Relaxed structures from a DFT study of the step SiH3CH3(g) → SiH2CH3* + H* (at the two atoms of one dimer (bare Si and bare Si)) on clean Si(001)-2×1

They can include metastable forms, forms that only their symmetry keeps from distorting, and reference structures, such as a clean host or a free molecule. Many lattices were held, and may come from another functional. Learned potentials proposed many of the starting structures, and made any amorphous part.

A slab (1 C, 38 H and 113 Si atoms), relaxed in r2SCAN+rVV10 with the first 64 atoms held:
152
Lattice="15.3748 0 0 0 15.3748 0 0 0 23" pbc="T T F"
H 1.922 0.789 4.75
H 5.766 0.789 4.75
H 9.609 0.789 4.75
H 13.453 0.789 4.75
H 1.922 3.055 4.75
H 5.766 3.055 4.75
H 9.609 3.055 4.75
H 13.453 3.055 4.75
H 1.922 4.633 4.75
H 5.766 4.633 4.75
H 9.609 4.633 4.75
H 13.453 4.633 4.75
H 1.922 6.899 4.75
H 5.766 6.899 4.75
H 9.609 6.899 4.75
H 13.453 6.899 4.75
H 1.922 8.476 4.75
H 5.766 8.476 4.75
H 9.609 8.476 4.75
H 13.453 8.476 4.75
H 1.922 10.742 4.75
H 5.766 10.742 4.75
H 9.609 10.742 4.75
H 13.453 10.742 4.75
H 1.922 12.32 4.75
H 5.766 12.32 4.75
H 9.609 12.32 4.75
H 13.453 12.32 4.75
H 1.922 14.586 4.75
H 5.766 14.586 4.75
H 9.609 14.586 4.75
H 13.453 14.586 4.75
Si 1.922 1.922 5.718
Si 5.766 1.922 5.718
Si 9.609 1.922 5.718
Si 13.453 1.922 5.718
Si 1.922 5.766 5.718
Si 5.766 5.766 5.718
Si 9.609 5.766 5.718
Si 13.453 5.766 5.718
Si 1.922 9.609 5.718
Si 5.766 9.609 5.718
Si 9.609 9.609 5.718
Si 13.453 9.609 5.718
Si 1.922 13.453 5.718
Si 5.766 13.453 5.718
Si 9.609 13.453 5.718
Si 13.453 13.453 5.718
Si 0 1.922 7.077
Si 3.844 1.922 7.077
Si 7.687 1.922 7.077
Si 11.531 1.922 7.077
Si 0 5.766 7.077
Si 3.844 5.766 7.077
Si 7.687 5.766 7.077
Si 11.531 5.766 7.077
Si 0 9.609 7.077
Si 3.844 9.609 7.077
Si 7.687 9.609 7.077
Si 11.531 9.609 7.077
Si 0 13.453 7.077
Si 3.844 13.453 7.077
Si 7.687 13.453 7.077
Si 11.531 13.453 7.077
Si 3.86 0 8.436
Si 7.623 0 8.431
Si 11.546 0 8.435
Si 15.31 0 8.431
Si 3.904 3.842 8.428
Si 7.674 3.842 8.434
Si 11.591 3.843 8.435
Si 15.355 3.844 8.435
Si 3.859 7.687 8.433
Si 7.629 7.687 8.427
Si 11.558 7.687 8.428
Si 15.311 7.688 8.431
Si 3.904 11.533 8.428
Si 7.674 11.532 8.434
Si 11.589 11.531 8.436
Si 15.354 11.531 8.435
Si 1.89 0 9.689
Si 9.576 0 9.69
Si 1.952 3.844 9.686
Si 9.637 3.846 9.7
Si 1.891 7.687 9.689
Si 9.589 7.688 9.673
Si 1.951 11.531 9.685
Si 9.635 11.528 9.702
Si 5.739 0 9.891
Si 13.425 0 9.89
Si 5.792 3.837 9.88
Si 13.478 3.847 9.894
Si 5.741 7.687 9.879
Si 13.43 7.687 9.893
Si 5.791 11.538 9.88
Si 13.477 11.528 9.895
Si 1.924 1.923 11.013
Si 9.611 1.918 11.021
Si 1.924 5.764 11.014
Si 9.649 5.776 10.999
Si 1.923 9.611 11.013
Si 9.645 9.598 11.003
Si 1.923 13.451 11.013
Si 9.609 13.457 11.023
Si 5.769 1.922 11.3
Si 13.455 1.921 11.298
Si 5.756 5.761 11.277
Si 13.446 5.766 11.304
Si 5.754 9.614 11.278
Si 13.444 9.608 11.306
Si 5.769 13.452 11.299
Si 13.454 13.454 11.298
Si 0.11 1.816 12.549
Si 3.74 2.032 12.547
Si 3.74 5.657 12.546
Si 11.409 5.717 12.546
Si 7.801 5.809 12.487
Si 0.106 5.871 12.546
Si 0.106 9.502 12.545
Si 7.797 9.566 12.492
Si 3.738 9.72 12.547
Si 11.407 9.659 12.548
Si 3.74 13.344 12.547
Si 0.109 13.557 12.549
Si 7.795 1.805 12.559
Si 11.429 2.02 12.554
Si 11.428 13.357 12.555
Si 7.794 13.57 12.561
Si 2.86 0 13.277
Si 10.536 0.001 13.297
Si 0.994 3.845 13.283
Si 8.72 3.816 13.274
Si 2.863 7.688 13.28
Si 0.993 11.528 13.282
Si 8.714 11.559 13.28
Si 10.857 7.687 13.727
Si 8.451 7.687 13.761
Si 0.637 -0.001 14.001
Si 8.308 0.001 14.025
Si 3.222 3.844 14.009
Si 10.93 3.862 13.97
Si 0.638 7.687 13.999
Si 3.22 11.532 14.009
Si 10.926 11.515 13.97
H 11.363 7.685 15.132
H 5.941 7.56 15.597
Si 7.409 7.615 15.854
H 7.756 5.199 16.299
H 7.698 8.881 16.581
C 7.971 6.127 16.836
H 9.047 6.166 17.021
H 7.458 6.083 17.8

A slab (1 C, 38 H and 113 Si atoms), relaxed in rev-vdW-DF2 with the first 64 atoms held:
152
Lattice="15.3748 0 0 0 15.3748 0 0 0 23" pbc="T T F"
H 1.922 0.789 4.75
H 5.766 0.789 4.75
H 9.609 0.789 4.75
H 13.453 0.789 4.75
H 1.922 3.055 4.75
H 5.766 3.055 4.75
H 9.609 3.055 4.75
H 13.453 3.055 4.75
H 1.922 4.633 4.75
H 5.766 4.633 4.75
H 9.609 4.633 4.75
H 13.453 4.633 4.75
H 1.922 6.899 4.75
H 5.766 6.899 4.75
H 9.609 6.899 4.75
H 13.453 6.899 4.75
H 1.922 8.476 4.75
H 5.766 8.476 4.75
H 9.609 8.476 4.75
H 13.453 8.476 4.75
H 1.922 10.742 4.75
H 5.766 10.742 4.75
H 9.609 10.742 4.75
H 13.453 10.742 4.75
H 1.922 12.32 4.75
H 5.766 12.32 4.75
H 9.609 12.32 4.75
H 13.453 12.32 4.75
H 1.922 14.586 4.75
H 5.766 14.586 4.75
H 9.609 14.586 4.75
H 13.453 14.586 4.75
Si 1.922 1.922 5.718
Si 5.766 1.922 5.718
Si 9.609 1.922 5.718
Si 13.453 1.922 5.718
Si 1.922 5.766 5.718
Si 5.766 5.766 5.718
Si 9.609 5.766 5.718
Si 13.453 5.766 5.718
Si 1.922 9.609 5.718
Si 5.766 9.609 5.718
Si 9.609 9.609 5.718
Si 13.453 9.609 5.718
Si 1.922 13.453 5.718
Si 5.766 13.453 5.718
Si 9.609 13.453 5.718
Si 13.453 13.453 5.718
Si 0 1.922 7.077
Si 3.844 1.922 7.077
Si 7.687 1.922 7.077
Si 11.531 1.922 7.077
Si 0 5.766 7.077
Si 3.844 5.766 7.077
Si 7.687 5.766 7.077
Si 11.531 5.766 7.077
Si 0 9.609 7.077
Si 3.844 9.609 7.077
Si 7.687 9.609 7.077
Si 11.531 9.609 7.077
Si 0 13.453 7.077
Si 3.844 13.453 7.077
Si 7.687 13.453 7.077
Si 11.531 13.453 7.077
Si 3.86 0 8.447
Si 7.623 0 8.444
Si 11.545 0 8.446
Si 15.311 0 8.443
Si 3.903 3.842 8.44
Si 7.673 3.842 8.444
Si 11.591 3.843 8.447
Si 15.356 3.844 8.446
Si 3.858 7.687 8.444
Si 7.63 7.687 8.439
Si 11.559 7.687 8.438
Si 15.312 7.687 8.444
Si 3.903 11.533 8.44
Si 7.673 11.533 8.444
Si 11.59 11.531 8.447
Si 15.355 11.531 8.446
Si 1.892 0 9.714
Si 9.577 0 9.716
Si 1.95 3.844 9.712
Si 9.635 3.845 9.721
Si 1.892 7.687 9.716
Si 9.591 7.688 9.696
Si 1.949 11.531 9.712
Si 9.634 11.53 9.723
Si 5.738 0 9.91
Si 13.424 0 9.907
Si 5.792 3.836 9.897
Si 13.48 3.848 9.911
Si 5.741 7.687 9.897
Si 13.429 7.687 9.912
Si 5.792 11.539 9.898
Si 13.479 11.527 9.911
Si 1.924 1.923 11.049
Si 9.651 5.774 11.031
Si 9.647 9.6 11.035
Si 9.611 1.921 11.057
Si 1.924 5.764 11.052
Si 1.922 9.611 11.052
Si 1.923 13.452 11.05
Si 9.61 13.455 11.059
Si 5.769 1.923 11.325
Si 13.456 1.922 11.321
Si 5.753 5.761 11.3
Si 13.445 5.766 11.33
Si 5.751 9.614 11.301
Si 13.444 9.609 11.331
Si 5.769 13.452 11.325
Si 13.455 13.453 11.32
Si 7.797 5.807 12.521
Si 7.792 9.57 12.527
Si 0.104 1.807 12.591
Si 7.79 1.797 12.603
Si 3.745 2.04 12.591
Si 11.437 2.033 12.595
Si 3.746 5.648 12.591
Si 11.413 5.705 12.587
Si 0.1 5.88 12.59
Si 0.099 9.493 12.59
Si 3.744 9.729 12.591
Si 11.411 9.671 12.588
Si 3.745 13.337 12.591
Si 11.436 13.345 12.596
Si 0.102 13.566 12.591
Si 7.789 13.578 12.605
Si 2.855 0.001 13.325
Si 10.543 0.001 13.336
Si 0.994 3.845 13.328
Si 8.728 3.812 13.323
Si 2.863 7.689 13.327
Si 0.992 11.528 13.327
Si 8.725 11.563 13.33
Si 8.451 7.689 13.801
Si 10.866 7.687 13.766
Si 0.615 -0.001 14.09
Si 8.298 0.001 14.107
Si 3.239 3.844 14.097
Si 10.957 3.863 14.065
Si 0.62 7.687 14.088
Si 3.236 11.533 14.096
Si 10.956 11.513 14.064
H 11.372 7.686 15.186
H 5.911 7.589 15.63
Si 7.391 7.613 15.894
H 7.671 5.167 16.31
H 7.706 8.871 16.647
C 7.924 6.088 16.86
H 9.013 6.094 17.03
H 7.42 6.049 17.838

A slab (1 C, 38 H and 113 Si atoms), relaxed in PBEsol with the first 64 atoms held:
152
Lattice="15.3748 0 0 0 15.3748 0 0 0 23" pbc="T T F"
H 1.922 0.789 4.75
H 5.766 0.789 4.75
H 9.609 0.789 4.75
H 13.453 0.789 4.75
H 1.922 3.055 4.75
H 5.766 3.055 4.75
H 9.609 3.055 4.75
H 13.453 3.055 4.75
H 1.922 4.633 4.75
H 5.766 4.633 4.75
H 9.609 4.633 4.75
H 13.453 4.633 4.75
H 1.922 6.899 4.75
H 5.766 6.899 4.75
H 9.609 6.899 4.75
H 13.453 6.899 4.75
H 1.922 8.476 4.75
H 5.766 8.476 4.75
H 9.609 8.476 4.75
H 13.453 8.476 4.75
H 1.922 10.742 4.75
H 5.766 10.742 4.75
H 9.609 10.742 4.75
H 13.453 10.742 4.75
H 1.922 12.32 4.75
H 5.766 12.32 4.75
H 9.609 12.32 4.75
H 13.453 12.32 4.75
H 1.922 14.586 4.75
H 5.766 14.586 4.75
H 9.609 14.586 4.75
H 13.453 14.586 4.75
Si 1.922 1.922 5.718
Si 5.766 1.922 5.718
Si 9.609 1.922 5.718
Si 13.453 1.922 5.718
Si 1.922 5.766 5.718
Si 5.766 5.766 5.718
Si 9.609 5.766 5.718
Si 13.453 5.766 5.718
Si 1.922 9.609 5.718
Si 5.766 9.609 5.718
Si 9.609 9.609 5.718
Si 13.453 9.609 5.718
Si 1.922 13.453 5.718
Si 5.766 13.453 5.718
Si 9.609 13.453 5.718
Si 13.453 13.453 5.718
Si 0 1.922 7.077
Si 3.844 1.922 7.077
Si 7.687 1.922 7.077
Si 11.531 1.922 7.077
Si 0 5.766 7.077
Si 3.844 5.766 7.077
Si 7.687 5.766 7.077
Si 11.531 5.766 7.077
Si 0 9.609 7.077
Si 3.844 9.609 7.077
Si 7.687 9.609 7.077
Si 11.531 9.609 7.077
Si 0 13.453 7.077
Si 3.844 13.453 7.077
Si 7.687 13.453 7.077
Si 11.531 13.453 7.077
Si 3.859 0 8.434
Si 7.616 0 8.431
Si 11.543 0 8.433
Si 15.304 0 8.43
Si 3.91 3.842 8.428
Si 7.675 3.842 8.433
Si 11.595 3.843 8.436
Si 15.355 3.844 8.433
Si 3.856 7.687 8.432
Si 7.623 7.687 8.427
Si 11.557 7.687 8.426
Si 15.304 7.687 8.431
Si 3.91 11.533 8.428
Si 7.675 11.532 8.433
Si 11.593 11.531 8.437
Si 15.355 11.531 8.434
Si 1.887 -0.001 9.687
Si 9.572 -0.001 9.688
Si 1.953 3.844 9.685
Si 9.638 3.845 9.701
Si 1.887 7.687 9.688
Si 9.587 7.687 9.67
Si 1.953 11.531 9.685
Si 9.637 11.529 9.703
Si 5.733 -0.001 9.892
Si 13.419 0 9.886
Si 5.797 3.836 9.88
Si 13.482 3.847 9.892
Si 5.736 7.687 9.879
Si 13.424 7.687 9.893
Si 5.797 11.538 9.88
Si 13.482 11.527 9.892
Si 1.924 1.922 11.014
Si 9.61 1.917 11.024
Si 1.923 5.763 11.017
Si 9.647 5.776 11.002
Si 1.922 9.611 11.016
Si 9.643 9.597 11.005
Si 1.923 13.452 11.016
Si 9.609 13.457 11.026
Si 5.77 1.921 11.297
Si 13.456 1.92 11.29
Si 5.752 5.76 11.271
Si 13.444 5.766 11.3
Si 5.75 9.614 11.273
Si 13.443 9.608 11.301
Si 5.77 13.453 11.296
Si 13.456 13.454 11.289
Si 0.106 1.797 12.545
Si 3.741 2.047 12.545
Si 11.435 2.037 12.549
Si 3.741 5.639 12.546
Si 11.41 5.7 12.544
Si 7.795 5.812 12.484
Si 0.101 5.887 12.542
Si 0.101 9.485 12.542
Si 7.791 9.562 12.489
Si 3.739 9.739 12.546
Si 11.409 9.674 12.545
Si 3.742 13.329 12.546
Si 11.435 13.338 12.549
Si 0.104 13.574 12.545
Si 7.792 1.783 12.56
Si 7.791 13.589 12.561
Si 2.841 0.001 13.231
Si 10.531 0 13.247
Si 1.004 3.844 13.233
Si 8.74 3.807 13.223
Si 2.849 7.689 13.233
Si 1.004 11.528 13.233
Si 8.738 11.567 13.229
Si 10.864 7.686 13.707
Si 8.464 7.687 13.76
Si 3.215 3.843 14.032
Si 10.936 3.861 13.996
Si 0.639 7.686 14.021
Si 3.214 11.534 14.034
Si 10.935 11.514 13.995
Si 0.633 15.373 14.027
Si 8.319 -0.001 14.051
H 11.364 7.685 15.13
H 5.964 7.618 15.63
Si 7.449 7.63 15.871
H 7.746 5.195 16.303
H 7.786 8.9 16.598
C 7.978 6.123 16.852
H 9.063 6.142 17.045
H 7.452 6.089 17.821
